Relaxed structures: FrRb2Au3Bi2

In FrRb2Au3Bi2, one Bi atom in 8 was replaced by P or Ge. All runs used one cell of 32 atoms, in which the atoms and the lattice relaxed.

FrRb2Au3Bi2 (R-3m), relaxed in r2SCAN (VASP):
{"group": "R-3m", "cell": {"a": 6.671, "c": 22.501}, "sites": [["Au", "9d", 0, 0.5, 0.5], ["Bi", "6c", 0, 0, 0.2539], ["Fr", "3a", 0, 0, 0], ["Rb", "6c", 0, 0, 0.4215]]}

FrRb2Au3Bi2 (R-3m), relaxed in PBEsol (VASP):
{"group": "R-3m", "cell": {"a": 6.499, "c": 22.449}, "sites": [["Au", "9d", 0, 0.5, 0.5], ["Bi", "6c", 0, 0, 0.2555], ["Fr", "3a", 0, 0, 0], ["Rb", "6c", 0, 0, 0.4213]]}

P substituting for Bi in FrRb2Au3Bi2 (R-3m), 1 in 8, relaxed in r2SCAN (VASP):
{"group": "R3m", "cell": {"a": 13.307, "c": 22.232}, "sites": [["Au", "9b", 0.0797, 0.1595, 0.1702], ["Au", "9b", 0.1585, 0.0792, 0.8339], ["Au", "18c", 0.0132, 0.2571, 0.4989], ["Bi", "3a", 0, 0, 0.7405], ["Bi", "9b", 0.1675, 0.335, 0.0852], ["Bi", "9b", 0.1728, 0.3456, 0.5913], ["Fr", "3a", 0, 0, 0.0035], ["Fr", "9b", 0.1675, 0.335, 0.3292], ["P", "3a", 0, 0, 0.2389], ["Rb", "3a", 0, 0, 0.4075], ["Rb", "3a", 0, 0, 0.5712], ["Rb", "9b", 0.0012, 0.5006, 0.4234], ["Rb", "9b", 0.1719, 0.3437, 0.9151]]}

P substituting for Bi in FrRb2Au3Bi2 (R-3m), 1 in 8, relaxed in PBEsol (VASP):
{"group": "R3m", "cell": {"a": 13.015, "c": 22.109}, "sites": [["Au", "9b", 0.0804, 0.1608, 0.1703], ["Au", "9b", 0.1556, 0.0778, 0.8348], ["Au", "18c", 0.0154, 0.2593, 0.4985], ["Bi", "3a", 0, 0, 0.7379], ["Bi", "9b", 0.1681, 0.3362, 0.0839], ["Bi", "9b", 0.1738, 0.3476, 0.593], ["Fr", "3a", 0, 0, 0.0033], ["Fr", "9b", 0.169, 0.338, 0.3289], ["P", "3a", 0, 0, 0.24], ["Rb", "3a", 0, 0, 0.407], ["Rb", "3a", 0, 0, 0.5702], ["Rb", "9b", 0.0016, 0.5008, 0.4236], ["Rb", "9b", 0.1719, 0.3439, 0.9156]]}

Ge substituting for Bi in FrRb2Au3Bi2 (R-3m), 1 in 8, spin-polarized, relaxed in r2SCAN (VASP):
{"group": "R3m", "cell": {"a": 13.278, "c": 22.448}, "sites": [["Au", "9b", 0.0922, 0.1845, 0.1758], ["Au", "9b", 0.1599, 0.08, 0.8343], ["Au", "18c", 0.0014, 0.2516, 0.5005], ["Bi", "3a", 0, 0, 0.7424], ["Bi", "9b", 0.1692, 0.3384, 0.5877], ["Bi", "9b", 0.1699, 0.3397, 0.0784], ["Fr", "3a", 0, 0, 0.0015], ["Fr", "9b", 0.1678, 0.3357, 0.3325], ["Ge", "3a", 0, 0, 0.2313], ["Rb", "3a", 0, 0, 0.4116], ["Rb", "3a", 0, 0, 0.574], ["Rb", "9b", 0.1676, 0.3353, 0.7564], ["Rb", "9b", 0.1707, 0.3413, 0.9136]]}

Ge substituting for Bi in FrRb2Au3Bi2 (R-3m), 1 in 8, spin-polarized, relaxed in PBEsol (VASP):
{"group": "R3m", "cell": {"a": 12.959, "c": 22.369}, "sites": [["Au", "9b", 0.0955, 0.1911, 0.1764], ["Au", "9b", 0.1583, 0.0791, 0.8348], ["Au", "18c", 0.0029, 0.2516, 0.5003], ["Bi", "3a", 0, 0, 0.7405], ["Bi", "9b", 0.1697, 0.3394, 0.5895], ["Bi", "9b", 0.1709, 0.3419, 0.0765], ["Fr", "3a", 0, 0, 0.0005], ["Fr", "9b", 0.1686, 0.3373, 0.3326], ["Ge", "3a", 0, 0, 0.2296], ["Rb", "3a", 0, 0, 0.4115], ["Rb", "3a", 0, 0, 0.5742], ["Rb", "9b", 0.1684, 0.3367, 0.7566], ["Rb", "9b", 0.1713, 0.3425, 0.914]]}
